Relaxed point defects in ZrTe4 (P4/mcc)

Each is one defect in a periodic cell, named by the atoms that it adds and removes. Nearby atoms may have rearranged, and its site needn't be the most stable one. Unless it was free, the lattice is the bulk crystal's, which may come from another functional.

One Te vacancy (Te47Zr12), relaxed in r2SCAN+rVV10:
59
Lattice="6.5819 6.5819 0 0 13.1637 0 13.1637 13.1637 21.8197" pbc="T T T"
Te 2.03 5.36 0
Te 4.69 7.443 0
Te 1.007 8.744 0
Te 6.017 10.885 0
Te 2.21 12.434 0
Te 4.372 14.257 0
Te 5.716 17.539 0
Zr 6.552 13.171 1.789
Zr 6.637 19.627 1.895
Te 2.191 7.489 3.613
Te 5.676 8.761 3.594
Te 4.373 12.242 3.598
Te 2.18 14.098 3.606
Te 4.377 5.633 3.67
Te 7.498 10.993 3.662
Te 5.627 15.36 3.651
Te 7.507 17.492 3.705
Zr 6.561 13.174 5.445
Zr 6.562 6.597 5.486
Te 7.49 8.797 7.272
Te 5.63 10.986 7.267
Te 8.759 12.253 7.276
Te 10.948 14.109 7.273
Te 7.494 15.369 7.271
Te 5.638 17.562 7.293
Te 8.764 18.835 7.275
Te 10.951 20.689 7.274
Zr 6.566 6.6 9.102
Zr 6.564 13.179 9.088
Te 7.489 10.983 10.91
Te 10.947 12.252 10.91
Te 8.756 14.109 10.91
Te 12.213 15.376 10.91
Te 7.499 17.567 10.91
Te 10.954 18.833 10.91
Te 8.766 20.693 10.91
Te 12.224 21.959 10.91
Zr 13.148 13.181 12.718
Zr 13.146 19.761 12.732
Te 10.948 14.109 14.546
Te 14.072 15.379 14.548
Te 15.341 18.835 14.544
Te 10.951 20.689 14.546
Te 14.076 21.951 14.549
Te 12.219 24.144 14.526
Te 15.346 25.416 14.545
Te 12.212 17.568 14.552
Zr 13.144 13.179 16.333
Zr 13.143 19.756 16.375
Te 14.089 24.074 18.115
Te 10.959 12.215 18.15
Te 12.258 15.343 18.226
Te 14.08 17.575 18.157
Te 15.355 20.653 18.207
Te 12.208 21.942 18.169
Te 17.537 25.406 18.222
Te 15.344 27.262 18.214
Zr 13.218 26.209 19.925
Zr 13.134 19.753 20.03

One Zr vacancy (Te48Zr11), relaxed in r2SCAN+rVV10:
59
Lattice="6.5819 6.5819 0 0 13.1637 0 13.1637 13.1637 21.8197" pbc="T T T"
Te 0.873 2.194 0.075
Te 4.388 7.455 0.075
Te 2.194 12.29 0.075
Te 5.708 17.551 0.075
Zr 6.582 13.164 1.818
Te 4.388 5.708 3.562
Te 5.708 8.776 3.562
Te 2.194 14.037 3.562
Te 7.455 17.551 3.562
Te 7.551 10.963 3.655
Te 4.381 12.195 3.655
Te 8.783 14.133 3.655
Te 5.613 15.365 3.655
Zr 6.582 6.582 5.319
Zr 6.582 13.164 5.47
Te 4.395 7.533 7.224
Te 7.533 8.769 7.224
Te 5.63 17.559 7.224
Te 8.769 18.794 7.224
Te 5.683 10.963 7.274
Te 8.783 12.264 7.274
Te 7.481 15.364 7.274
Te 10.963 20.645 7.274
Zr 6.582 6.582 9.01
Zr 6.582 13.164 9.107
Te 7.507 10.965 10.911
Te 10.981 12.242 10.891
Te 8.781 14.089 10.911
Te 12.242 15.347 10.891
Te 7.504 17.562 10.891
Te 10.965 18.821 10.911
Te 8.765 20.667 10.891
Te 12.239 21.944 10.911
Zr 13.164 13.164 12.728
Zr 13.164 19.746 12.728
Te 8.781 12.239 14.545
Te 12.239 17.547 14.545
Te 10.965 20.671 14.545
Te 14.089 21.944 14.545
Te 10.981 14.085 14.565
Te 14.085 15.347 14.565
Te 12.242 24.144 14.565
Te 15.347 25.406 14.565
Zr 13.164 19.746 16.349
Zr 13.164 13.164 16.447
Te 12.212 15.351 18.232
Te 14.063 17.545 18.182
Te 17.559 18.794 18.232
Te 15.364 20.645 18.182
Te 12.264 21.946 18.182
Te 14.115 24.14 18.232
Te 17.545 25.428 18.182
Te 15.351 27.279 18.232
Zr 13.164 19.746 19.986
Zr 13.164 13.164 20.137
Te 15.365 18.777 21.802
Te 14.133 21.946 21.802
Te 18.777 24.127 21.802
Te 17.545 27.296 21.802
